Relaxed structures from a DFT study of N on O's site in amorphous In2O3

They can include metastable forms and reference structures, such as a clean host or a free molecule. Learned potentials proposed many of the starting structures, and made any amorphous part.

A periodic cell (In72NO107, charge +1), relaxed in r2SCAN:
180
Lattice="13.4489 0 0 0 13.4489 0 0 0 13.4489" pbc="T T T"
In 1.868 12.872 0.002
In 2.269 7.691 0.23
O 9.112 3.904 0.263
In 5.356 10.432 0.419
In 13.292 10.474 0.407
O 9.653 0.58 0.545
O 3.977 6.516 0.548
O 6.728 1.813 0.603
In 10.706 8.315 0.88
O 12.115 1.697 0.979
In 8.565 12.083 1.14
O 3.41 0.3 1.151
In 7.949 5.497 1.245
O 7.062 7.52 1.157
O 1.447 9.298 1.335
In 11.624 13.096 1.285
In 10.159 2.511 1.375
O 1.005 6.427 1.411
O 7.179 10.532 1.366
O 0.393 12.359 1.425
In 2.324 2.123 1.6
In 12.697 5.032 1.629
O 3.527 3.842 1.745
O 4.507 9.179 1.864
O 12.266 9.452 1.972
O 10.371 11.602 2.018
O 0.755 3.608 2.09
O 11.616 6.753 2.053
In 5.069 7.145 2.195
In 7.233 1.474 2.647
O 6.144 5.179 2.56
In 7.583 9.025 2.696
O 11.345 3.714 2.776
In 13.422 7.869 2.833
O 9.619 8.66 2.762
In 2.801 9.888 2.842
O 7.714 12.97 2.804
O 8.795 2.719 2.946
In 2.018 5.172 2.907
In 12.859 2.284 3.179
O 8.867 5.649 3.209
O 1.406 1.274 3.314
O 12.02 0.314 3.386
In 4.783 3.865 3.473
In 11.044 10.225 3.473
In 0.606 12.769 3.54
O 5.487 1.965 3.628
O 3.507 6.507 3.558
O 0.237 5.905 3.842
O 2.334 11.679 3.787
In 10.42 6.949 3.873
O 6.38 7.686 3.91
O 1.381 8.772 4.097
In 9.834 3.833 4.4
In 7.074 5.797 4.401
O 12.789 11.278 4.411
O 2.902 3.772 4.465
O 11.9 8.393 4.496
O 7.335 10.111 4.518
O 3.878 9.615 4.659
In 7.629 12.238 4.795
O 9.862 11.251 4.894
O 5.508 12.552 4.876
O 13.376 3.075 5.117
In 2.872 7.674 5.232
In 1.839 2.043 5.27
In 11.443 12.751 5.251
O 7.682 0.837 5.439
O 5.493 4.645 5.374
O 10.975 5.428 5.37
In 3.684 11.81 5.439
In 5.538 1.051 5.516
In 5.708 9.101 5.491
O 10.449 2.212 5.606
In 0.729 10.111 5.602
O 0.077 0.302 5.691
In 13.224 5.228 5.73
O 9.481 7.744 5.736
O 8.216 4.663 5.761
O 3.333 0.657 6.054
In 8.788 9.737 6.11
In 3.534 4.718 6.346
O 1.93 6.017 6.365
O 4.652 7.461 6.378
In 11.475 8.249 6.577
O 1.981 11.429 6.682
In 12.152 2.28 6.79
O 1.932 8.757 6.843
O 12.631 9.912 6.922
O 7.843 11.484 6.904
In 9.064 1.288 6.979
O 4.763 10.69 6.981
O 2.337 3.072 7.103
In 9.353 5.932 7.06
O 10.576 13.09 7.06
O 5.483 2.258 7.222
In 6.609 4.079 7.189
O 12.89 6.832 7.207
O 7.124 8.749 7.177
In 0.989 13.105 7.44
O 12.866 4.121 7.565
O 10.124 10.038 7.857
O 4.742 5.042 8.048
In 3.639 1.645 8.101
In 5.691 7.191 8.129
In 3.262 9.784 8.115
O 8.037 2.885 8.203
O 7.421 5.905 8.154
In 1.329 7.223 8.157
O 0.044 1.498 8.267
O 10.473 7.346 8.309
In 6.467 10.573 8.255
O 10.751 1.847 8.442
O 10.222 4.676 8.477
In 9.301 12.004 8.473
O 8.136 0.247 8.61
In 0.985 3.392 8.809
In 11.977 5.678 8.802
In 12.151 10.362 8.842
O 2.413 0.085 8.913
O 13.125 12.199 8.951
O 5.214 9.032 9.11
In 6.785 1.615 9.393
O 0.789 5.55 9.363
O 2.769 8.081 9.439
In 9.251 8.705 9.379
In 11.933 0.585 9.621
O 4.886 1.02 9.719
O 2.944 3.013 9.662
In 9.652 3.071 9.683
O 0.084 8.919 9.666
O 8.168 10.505 9.739
O 2.605 10.992 9.766
O 5.809 11.771 9.835
In 4.361 4.576 10.087
In 4.024 12.609 10.134
In 7.411 5.596 10.287
O 5.442 6.487 10.303
O 10.483 12.546 10.29
O 6.271 3.727 10.405
O 10.96 9.492 10.407
In 1.103 12.517 10.516
O 8.238 7.476 10.744
O 11.807 6.039 10.909
In 1.756 9.361 10.898
In 4.763 8.333 11.008
O 8.085 1.685 11.125
O 0.622 3.334 11.071
O 8.933 4.437 11.108
O 13.345 0.611 11.157
In 12.402 7.984 11.179
O 10.946 2.021 11.27
In 0.982 5.355 11.448
In 7.033 11.305 11.4
O 2.833 0.007 11.645
In 2.505 2.188 11.557
O 3.068 4.899 11.741
In 9.609 0.446 11.847
O 0.935 7.34 11.981
In 10.499 10.806 11.983
O 6.32 9.402 12.148
O 1.027 11.182 12.174
N 3.284 9.097 12.329
In 10.441 5.141 12.375
O 8.706 12.04 12.406
In 12.8 2.255 12.466
In 7.423 3.154 12.452
O 4.271 2.534 12.646
In 7.928 8.121 12.733
O 3.625 10.444 12.733
O 12.087 9.027 12.859
O 5.778 12.324 12.855
O 11.846 11.923 13.013
O 12.214 4.332 13.149
O 6.52 4.909 13.112
O 9.379 9.501 13.185
O 1.324 1.636 13.276
In 5.069 0.737 13.405
In 4.433 4.579 13.38
O 9.465 6.671 13.446

A periodic cell (In72NO107, charge +1), relaxed in HSE06:
180
Lattice="13.4489 0 0 0 13.4489 0 0 0 13.4489" pbc="T T T"
O 9.471 6.66 0.001
In 2.264 7.68 0.228
O 9.084 3.899 0.268
In 5.373 10.411 0.423
In 13.309 10.446 0.393
O 9.655 0.586 0.539
O 6.712 1.804 0.629
O 3.946 6.484 0.588
In 10.739 8.299 0.881
O 12.113 1.675 0.965
O 3.38 0.314 1.127
O 7.069 7.521 1.149
In 7.945 5.507 1.239
In 8.559 12.088 1.164
O 1.473 9.291 1.323
In 11.618 13.086 1.267
In 10.185 2.53 1.354
O 0.99 6.425 1.43
O 7.201 10.514 1.362
O 0.393 12.353 1.378
In 2.301 2.118 1.613
In 12.695 5.02 1.629
O 3.525 3.817 1.753
O 4.521 9.185 1.878
O 12.284 9.452 1.987
O 10.362 11.628 2.041
O 0.755 3.606 2.118
O 11.626 6.741 2.074
In 5.063 7.153 2.197
O 6.137 5.197 2.562
In 7.262 1.478 2.651
O 9.626 8.655 2.745
In 7.595 9.022 2.7
O 11.364 3.694 2.787
In 2.805 9.887 2.835
O 7.687 12.966 2.818
O 8.841 2.688 2.946
In 2.019 5.191 2.91
In 13.419 7.858 2.857
In 12.858 2.264 3.2
O 8.862 5.651 3.198
O 1.397 1.254 3.348
O 12.064 0.288 3.373
In 4.797 3.874 3.467
In 11.05 10.223 3.462
In 0.617 12.727 3.458
O 5.532 1.997 3.636
O 3.487 6.548 3.553
O 2.386 11.719 3.693
O 0.263 5.914 3.878
In 10.41 6.955 3.867
O 6.388 7.696 3.905
O 1.374 8.798 4.1
In 9.842 3.827 4.402
In 7.08 5.808 4.384
O 12.817 11.297 4.413
O 2.931 3.813 4.462
O 11.894 8.388 4.497
O 7.336 10.117 4.519
O 3.878 9.635 4.661
In 7.578 12.236 4.811
O 9.896 11.2 4.905
O 5.47 12.565 4.912
O 13.406 3.073 5.113
In 1.881 2.117 5.249
In 2.867 7.703 5.231
In 11.44 12.73 5.263
O 5.499 4.688 5.361
O 10.965 5.442 5.351
In 3.649 11.806 5.424
O 7.662 0.816 5.454
In 5.527 1.067 5.504
In 5.705 9.113 5.482
O 10.44 2.255 5.647
In 0.693 10.104 5.616
O 8.216 4.689 5.749
In 13.194 5.204 5.728
O 9.482 7.761 5.739
O 13.265 0.381 5.862
O 3.305 0.715 6.028
In 8.79 9.751 6.128
In 3.556 4.75 6.348
O 1.964 6.048 6.366
O 4.633 7.511 6.399
In 11.473 8.225 6.569
O 1.889 11.528 6.56
In 12.183 2.211 6.789
O 1.928 8.796 6.847
O 12.614 9.876 6.946
O 7.816 11.473 6.912
In 9.056 1.276 6.972
In 9.353 5.946 7.049
O 4.723 10.711 7.008
O 10.472 13.066 7.021
O 2.344 3.117 7.102
O 5.448 2.313 7.159
In 6.622 4.084 7.164
O 12.889 6.815 7.209
O 7.098 8.766 7.156
In 0.926 13.131 7.456
O 12.855 4.1 7.553
O 10.111 10.061 7.897
O 4.767 5.059 8.037
In 3.628 1.663 8.067
O 7.431 5.908 8.141
In 1.334 7.215 8.12
In 5.71 7.191 8.113
In 3.3 9.723 8.136
O 8.031 2.883 8.197
O 10.466 7.36 8.296
In 6.45 10.57 8.261
O 0.052 1.525 8.368
O 10.758 1.816 8.444
O 10.219 4.697 8.463
In 9.275 12.014 8.483
O 8.126 0.258 8.622
In 0.989 3.394 8.801
In 11.976 5.672 8.796
O 2.405 0.082 8.871
In 12.153 10.345 8.859
O 13.096 12.198 8.976
O 5.218 9.005 9.117
O 0.796 5.539 9.332
In 6.8 1.629 9.412
O 2.747 8.056 9.417
In 9.28 8.721 9.412
O 4.902 0.995 9.618
In 9.675 3.082 9.639
In 11.92 0.601 9.679
O 2.952 3.017 9.662
O 0.086 8.937 9.713
O 2.592 10.985 9.727
O 8.149 10.505 9.753
O 5.765 11.724 9.862
In 4.413 4.559 10.059
In 4 12.619 10.063
In 7.445 5.594 10.26
O 5.485 6.484 10.289
O 10.451 12.566 10.323
O 6.299 3.728 10.391
O 10.979 9.502 10.441
In 1.093 12.517 10.507
O 8.264 7.469 10.75
O 11.763 6.053 10.885
In 1.79 9.363 10.885
In 4.812 8.311 11.021
O 0.663 3.362 11.114
O 8.942 4.412 11.086
O 13.332 0.591 11.205
O 8.023 1.657 11.176
In 12.429 7.958 11.193
O 10.933 2.013 11.26
In 1.133 5.365 11.377
In 7.01 11.31 11.414
O 2.822 0.011 11.597
In 2.523 2.181 11.553
O 3.166 4.92 11.711
In 9.572 0.459 11.856
O 0.971 7.295 11.972
In 10.465 10.842 11.966
O 6.348 9.388 12.154
O 1.055 11.195 12.171
N 3.307 9.052 12.305
In 10.422 5.141 12.361
O 8.68 12.04 12.427
In 12.802 2.271 12.469
In 7.417 3.145 12.478
O 4.281 2.517 12.639
In 7.963 8.127 12.738
O 3.662 10.37 12.724
O 12.172 8.924 12.908
O 5.774 12.314 12.897
O 11.839 11.852 13.041
O 6.506 4.878 13.139
O 12.109 4.277 13.205
O 9.436 9.474 13.161
O 1.334 1.654 13.273
In 5.068 0.728 13.437
In 4.437 4.562 13.397
In 1.848 12.904 13.413

A periodic cell (In72NO107, net moment 1 μB), relaxed in r2SCAN:
180
Lattice="13.4489 0 0 0 13.4489 0 0 0 13.4489" pbc="T T T"
O 9.086 3.883 0.22
In 2.225 7.61 0.252
In 5.061 10.264 0.273
In 2.224 12.581 0.283
O 3.986 6.53 0.444
In 13.299 10.43 0.398
O 9.668 0.549 0.494
O 6.765 1.688 0.506
In 10.675 8.321 0.852
O 12.12 1.678 0.966
O 7.069 7.477 1.073
In 8.526 12.014 1.086
O 3.449 0.619 1.167
In 7.954 5.484 1.199
O 7.017 10.553 1.153
O 3.476 11.263 1.161
In 11.636 13.079 1.217
In 10.154 2.491 1.324
O 0.983 6.342 1.396
O 1.391 9.16 1.361
O 0.425 12.343 1.404
In 2.215 2.223 1.595
In 12.659 5.027 1.638
O 3.498 3.91 1.718
O 4.66 9.013 1.933
O 12.231 9.459 1.946
O 10.357 11.591 1.933
O 11.597 6.767 2.038
O 0.687 3.621 2.206
In 5.077 7.025 2.171
O 6.151 5.125 2.533
In 7.215 1.431 2.576
In 7.441 9.074 2.554
O 9.523 8.682 2.696
In 2.896 9.964 2.73
O 11.311 3.69 2.759
In 13.421 7.896 2.819
O 7.708 12.929 2.756
O 8.789 2.659 2.903
In 1.978 5.164 2.955
In 12.807 2.257 3.212
O 8.863 5.607 3.172
O 1.37 1.248 3.314
O 11.992 0.286 3.378
In 4.754 3.829 3.438
In 10.993 10.228 3.423
In 0.56 12.755 3.524
O 5.522 1.957 3.625
O 3.529 6.419 3.561
O 0.203 5.935 3.847
In 10.368 6.964 3.83
O 6.429 7.641 3.866
O 2.131 11.533 4.046
O 1.407 8.755 4.07
In 9.811 3.804 4.362
In 7.069 5.756 4.381
O 11.843 8.405 4.444
O 7.318 10.111 4.429
O 12.738 11.254 4.385
O 2.887 3.71 4.453
O 3.892 9.628 4.6
O 9.833 11.261 4.847
In 7.62 12.226 4.753
O 5.499 12.555 4.863
O 13.366 3.049 5.134
In 2.886 7.683 5.183
In 11.449 12.713 5.25
In 1.824 1.984 5.282
O 10.953 5.413 5.336
O 7.691 0.812 5.428
O 5.497 4.561 5.351
In 5.71 9.064 5.405
In 5.551 1.048 5.515
In 0.849 10.191 5.532
In 3.695 11.801 5.478
O 10.46 2.199 5.591
O 0.112 0.254 5.739
O 8.218 4.625 5.731
In 13.203 5.227 5.718
O 9.49 7.729 5.711
In 8.782 9.711 6.028
O 3.345 0.621 6.088
In 3.529 4.7 6.313
O 1.941 6.017 6.329
O 4.697 7.375 6.267
In 11.503 8.292 6.532
In 12.158 2.254 6.797
O 2.021 8.774 6.83
O 12.745 9.912 6.881
O 4.784 10.635 6.927
O 2.05 11.411 6.855
O 7.879 11.46 6.85
In 9.083 1.264 6.955
In 9.391 5.906 7.005
O 2.362 3.03 7.099
O 7.129 8.732 7.087
O 10.607 13.068 7.057
In 6.614 4.041 7.171
O 12.898 6.851 7.165
O 5.514 2.177 7.286
O 12.862 4.119 7.548
In 1.02 13.095 7.536
O 10.186 10.011 7.777
O 4.755 5.007 8.008
In 5.709 7.169 8.036
O 7.444 5.894 8.086
In 1.348 7.278 8.116
In 3.641 1.573 8.153
O 8.062 2.858 8.163
In 3.262 9.876 8.153
In 6.491 10.551 8.172
O 0.057 1.484 8.276
O 10.504 7.335 8.268
O 10.773 1.815 8.441
In 9.332 11.97 8.435
O 10.236 4.676 8.466
O 8.166 0.216 8.579
In 0.996 3.403 8.772
In 11.998 5.69 8.774
In 12.242 10.339 8.8
O 5.254 9.003 9.03
O 2.434 0.05 9.052
O 13.182 12.173 9.06
In 6.785 1.568 9.331
O 0.826 5.608 9.288
In 9.301 8.697 9.327
O 2.816 8.107 9.465
In 11.969 0.583 9.66
O 2.943 2.996 9.654
In 9.661 3.058 9.656
O 0.157 8.898 9.654
O 8.21 10.478 9.68
O 5.861 11.809 9.683
O 4.894 1.031 9.818
O 2.765 10.955 9.959
In 4.39 4.534 10.055
In 7.449 5.601 10.21
O 5.47 6.454 10.231
O 6.317 3.735 10.33
O 10.477 12.544 10.296
O 11.005 9.511 10.358
In 4.138 12.613 10.393
O 8.263 7.482 10.695
In 1.137 12.486 10.682
O 0.507 3.398 10.911
O 11.859 6.038 10.889
In 4.78 8.286 10.893
In 1.841 9.276 10.984
O 8.088 1.7 11.062
O 8.945 4.444 11.069
In 12.417 7.999 11.143
O 13.359 0.614 11.207
O 10.942 2.019 11.251
In 7.001 11.28 11.31
In 0.986 5.368 11.363
In 2.499 2.198 11.543
O 3.057 4.917 11.67
In 9.578 0.457 11.814
O 2.756 13.444 11.827
In 10.484 10.837 11.919
O 0.973 7.361 11.958
O 6.299 9.405 12.045
O 1.164 10.971 12.216
In 10.437 5.148 12.34
In 12.8 2.313 12.439
In 7.38 3.147 12.388
N 3.52 8.98 12.437
O 8.621 12.062 12.353
O 5.358 12.281 12.414
O 4.381 2.579 12.475
In 7.915 8.143 12.679
O 12.087 8.976 12.849
O 11.897 11.872 12.959
O 6.491 4.874 13.103
O 9.371 9.53 13.125
O 1.315 2.137 13.21
O 12.155 4.327 13.167
In 5.037 0.748 13.303
In 4.394 4.559 13.324
O 9.467 6.68 13.394

A periodic cell (In72NO107, net moment 1 μB), relaxed in HSE06:
180
Lattice="13.4489 0 0 0 13.4489 0 0 0 13.4489" pbc="T T T"
O 9.053 3.879 0.219
In 2.203 7.594 0.267
In 5.098 10.234 0.296
In 2.244 12.507 0.252
In 13.3 10.398 0.395
O 9.677 0.561 0.484
O 6.743 1.681 0.528
O 3.939 6.499 0.479
O 12.127 1.659 0.945
In 10.703 8.299 0.856
O 3.387 0.607 1.118
O 7.074 7.477 1.06
In 8.53 12.021 1.109
In 7.945 5.49 1.192
O 7.05 10.531 1.167
O 3.519 11.245 1.154
In 11.636 13.075 1.195
In 10.181 2.515 1.298
O 0.958 6.344 1.43
O 1.418 9.162 1.357
O 0.441 12.322 1.376
In 2.181 2.214 1.579
In 12.652 5.017 1.635
O 3.492 3.874 1.73
O 4.66 8.996 1.933
O 12.244 9.453 1.967
O 10.357 11.617 1.954
O 11.602 6.751 2.067
O 0.678 3.62 2.228
In 5.061 7.017 2.174
O 6.134 5.132 2.537
In 7.243 1.438 2.576
In 7.46 9.052 2.563
O 9.536 8.675 2.683
In 2.907 9.965 2.729
O 11.325 3.673 2.766
O 7.69 12.931 2.763
O 8.831 2.636 2.896
In 13.415 7.882 2.85
In 1.971 5.161 2.968
In 12.806 2.246 3.231
O 8.853 5.611 3.163
O 1.361 1.237 3.328
O 12.022 0.273 3.372
In 4.755 3.822 3.437
In 10.999 10.225 3.42
In 0.562 12.733 3.473
O 5.564 1.975 3.633
O 3.508 6.431 3.557
In 10.359 6.967 3.832
O 0.228 5.937 3.891
O 6.435 7.639 3.859
O 2.14 11.545 4.025
O 1.405 8.768 4.074
In 9.816 3.8 4.361
In 7.065 5.754 4.365
O 11.836 8.399 4.449
O 7.324 10.11 4.428
O 12.758 11.262 4.394
O 2.902 3.718 4.461
O 3.899 9.638 4.595
In 7.592 12.219 4.759
O 9.858 11.226 4.857
O 5.479 12.563 4.886
O 13.378 3.039 5.139
In 2.889 7.694 5.178
In 1.84 2.01 5.274
O 5.497 4.577 5.34
O 10.939 5.421 5.322
In 11.463 12.699 5.259
O 7.686 0.788 5.441
In 5.711 9.069 5.392
In 5.555 1.054 5.509
In 0.837 10.191 5.536
In 3.676 11.805 5.48
O 10.458 2.232 5.619
O 8.216 4.649 5.722
In 13.171 5.208 5.724
O 9.498 7.747 5.718
O 13.444 0.287 5.826
In 8.786 9.721 6.043
O 3.328 0.645 6.074
In 3.537 4.702 6.315
O 1.977 6.034 6.337
O 4.698 7.399 6.262
In 11.51 8.279 6.53
In 12.179 2.208 6.795
O 2.018 8.791 6.819
O 2.014 11.439 6.83
In 9.083 1.259 6.949
O 12.745 9.884 6.901
O 4.756 10.653 6.942
O 7.865 11.452 6.855
In 9.389 5.922 6.998
O 10.551 13.061 7.025
O 2.36 3.042 7.103
O 7.112 8.749 7.063
O 5.498 2.201 7.25
In 6.62 4.046 7.151
O 12.897 6.836 7.166
O 12.853 4.104 7.545
In 0.988 13.102 7.557
O 10.186 10.04 7.818
O 4.77 5.007 7.995
In 5.719 7.176 8.015
In 3.634 1.58 8.134
O 7.445 5.9 8.074
In 1.366 7.27 8.081
In 3.249 9.881 8.15
O 8.056 2.861 8.158
In 6.476 10.549 8.168
O 0.05 1.492 8.328
O 10.498 7.356 8.259
O 10.773 1.803 8.439
In 9.313 11.98 8.435
O 10.237 4.7 8.451
O 8.162 0.227 8.58
In 0.987 3.396 8.769
In 12 5.691 8.773
In 12.248 10.328 8.813
O 2.427 0.057 9.037
O 5.258 8.991 9.017
O 13.16 12.173 9.082
In 6.796 1.581 9.335
O 0.834 5.616 9.256
O 2.8 8.124 9.432
In 9.332 8.717 9.361
In 9.675 3.077 9.622
In 11.954 0.603 9.695
O 2.943 2.996 9.661
O 0.153 8.916 9.697
O 8.205 10.485 9.693
O 5.83 11.767 9.699
O 4.905 1.012 9.754
O 2.751 10.964 9.945
In 4.426 4.524 10.029
In 7.465 5.611 10.188
O 5.493 6.464 10.207
O 6.333 3.747 10.329
O 10.448 12.573 10.322
O 11.025 9.525 10.397
In 4.124 12.624 10.37
O 8.27 7.489 10.701
In 1.122 12.493 10.684
O 0.494 3.447 10.894
O 11.808 6.062 10.866
In 4.82 8.291 10.878
O 8.947 4.44 11.045
In 1.861 9.277 10.974
O 8.042 1.691 11.092
O 13.345 0.615 11.235
O 10.927 2.023 11.235
In 12.437 7.982 11.157
In 1.113 5.374 11.295
In 6.985 11.293 11.316
In 2.524 2.182 11.539
O 3.14 4.933 11.641
In 9.547 0.482 11.82
O 2.738 13.44 11.807
O 1.027 7.324 11.944
In 10.442 10.885 11.896
O 6.314 9.412 12.061
O 1.177 10.98 12.22
In 10.413 5.158 12.323
In 12.803 2.345 12.427
In 7.364 3.144 12.403
N 3.538 8.957 12.404
O 8.597 12.069 12.374
O 5.351 12.304 12.411
O 4.386 2.561 12.482
In 7.945 8.156 12.685
O 12.187 8.845 12.917
O 11.883 11.806 12.983
O 6.467 4.846 13.132
O 9.432 9.504 13.094
O 1.327 2.282 13.178
O 12.052 4.282 13.215
In 5.029 0.741 13.33
In 4.385 4.541 13.341
O 9.468 6.673 13.401

A periodic cell (In72NO107, charge -1), relaxed in r2SCAN:
180
Lattice="13.4489 0 0 0 13.4489 0 0 0 13.4489" pbc="T T T"
O 9.076 3.886 0.217
In 2.329 7.637 0.208
In 4.966 10.17 0.212
In 2.224 12.514 0.256
In 13.291 10.447 0.403
O 9.665 0.564 0.497
O 6.748 1.676 0.503
O 3.918 6.36 0.632
In 10.67 8.328 0.857
O 12.139 1.677 0.96
O 3.404 0.595 1.129
O 7.055 7.456 1.082
O 6.959 10.521 1.135
In 8.498 11.956 1.078
In 7.946 5.471 1.203
O 3.506 11.276 1.204
In 11.612 13.086 1.226
In 10.179 2.512 1.303
O 1.385 9.164 1.345
O 1.004 6.363 1.371
O 0.413 12.351 1.413
In 2.186 2.194 1.585
In 12.684 5.041 1.626
O 3.515 3.817 1.748
O 4.61 8.957 1.922
O 12.223 9.463 1.947
O 10.336 11.588 1.94
O 11.609 6.774 2.032
O 0.692 3.627 2.211
In 5.073 6.988 2.219
In 7.418 9.063 2.546
In 7.244 1.412 2.558
O 6.175 5.087 2.557
O 9.511 8.679 2.697
In 2.886 9.96 2.73
O 7.7 12.902 2.746
O 11.323 3.703 2.753
In 0.002 7.901 2.775
O 8.815 2.643 2.893
In 2.017 5.175 2.898
In 12.806 2.265 3.217
O 8.879 5.603 3.172
O 1.359 1.247 3.32
O 11.979 0.295 3.38
In 10.985 10.224 3.428
In 4.768 3.793 3.455
In 0.553 12.755 3.521
O 5.556 1.929 3.626
O 3.546 6.381 3.639
O 0.238 5.946 3.834
In 10.382 6.967 3.828
O 6.431 7.625 3.883
O 1.402 8.764 4.065
O 2.12 11.532 4.055
In 9.824 3.803 4.352
In 7.089 5.74 4.387
O 7.308 10.095 4.428
O 12.726 11.258 4.385
O 2.899 3.71 4.464
O 11.842 8.413 4.451
O 3.891 9.627 4.602
In 7.624 12.208 4.752
O 9.822 11.258 4.852
O 5.501 12.538 4.879
O 13.372 3.062 5.134
In 2.866 7.688 5.191
In 1.832 2.004 5.279
O 10.967 5.414 5.33
In 11.444 12.72 5.252
O 7.705 0.791 5.426
O 5.514 4.551 5.357
In 5.699 9.05 5.415
In 5.564 1.032 5.517
In 0.839 10.201 5.531
In 3.691 11.791 5.482
O 10.466 2.197 5.585
O 0.094 0.257 5.734
O 8.236 4.605 5.73
In 13.225 5.256 5.711
O 9.481 7.72 5.703
In 8.769 9.697 6.032
O 3.347 0.633 6.077
In 3.537 4.73 6.297
O 1.93 6.025 6.35
O 4.674 7.37 6.29
In 11.495 8.314 6.539
In 12.161 2.281 6.792
O 2.003 8.793 6.818
O 12.741 9.932 6.894
O 4.777 10.622 6.938
O 2.044 11.426 6.852
O 7.865 11.441 6.859
In 9.091 1.257 6.953
In 9.401 5.897 6.998
O 2.365 3.051 7.098
O 7.114 8.717 7.087
O 10.594 13.055 7.057
In 6.62 4.034 7.174
O 12.896 6.878 7.173
O 5.529 2.165 7.281
O 12.862 4.147 7.538
In 1.021 13.118 7.524
O 10.18 9.997 7.771
O 4.762 4.991 8.002
In 3.644 1.598 8.142
O 7.451 5.891 8.071
In 5.703 7.171 8.054
In 1.345 7.301 8.126
O 8.071 2.849 8.159
In 3.253 9.873 8.162
In 6.482 10.526 8.191
O 0.052 1.509 8.266
O 10.496 7.329 8.255
O 10.774 1.817 8.428
In 9.325 11.955 8.438
O 10.24 4.674 8.471
O 8.174 0.211 8.575
In 0.994 3.426 8.764
In 11.996 5.705 8.785
In 12.26 10.357 8.82
O 2.42 0.106 9.037
O 13.174 12.209 9.049
O 5.255 8.993 9.073
In 6.793 1.555 9.331
O 0.81 5.634 9.293
In 9.316 8.687 9.341
O 2.803 8.127 9.44
In 11.967 0.594 9.656
O 2.94 3.018 9.654
In 9.665 3.049 9.656
O 0.199 8.987 9.714
O 8.214 10.464 9.688
O 5.885 11.832 9.673
O 4.891 1.041 9.804
O 2.735 11.029 9.911
In 4.423 4.518 10.055
In 7.475 5.593 10.192
O 5.501 6.43 10.21
O 6.344 3.715 10.315
O 10.482 12.541 10.293
O 11.015 9.508 10.352
In 4.15 12.619 10.387
O 8.299 7.46 10.709
In 1.146 12.528 10.657
O 0.489 3.439 10.889
O 11.795 6.09 10.881
In 4.747 8.218 10.939
In 1.921 9.363 11.033
O 8.095 1.683 11.064
O 8.948 4.429 11.07
O 13.375 0.657 11.194
O 10.941 2.011 11.242
In 12.476 8.01 11.162
In 6.986 11.261 11.32
In 1.06 5.378 11.36
In 2.506 2.182 11.523
O 3.119 4.953 11.664
O 2.763 0.017 11.815
In 9.586 0.44 11.822
In 10.488 10.816 11.927
O 0.955 7.34 11.971
O 6.314 9.379 12.03
O 1.152 11.082 12.248
In 10.425 5.178 12.33
In 12.8 2.343 12.427
In 7.383 3.132 12.385
N 3.5 8.965 12.406
O 8.614 12.052 12.355
O 5.339 12.287 12.382
O 4.394 2.563 12.452
In 7.908 8.137 12.688
O 12.056 9.024 12.838
O 11.869 11.893 12.965
O 6.491 4.854 13.103
O 9.352 9.538 13.148
O 1.324 2.271 13.183
O 12.104 4.314 13.186
In 5.02 0.728 13.302
In 4.401 4.505 13.352
O 9.459 6.688 13.411
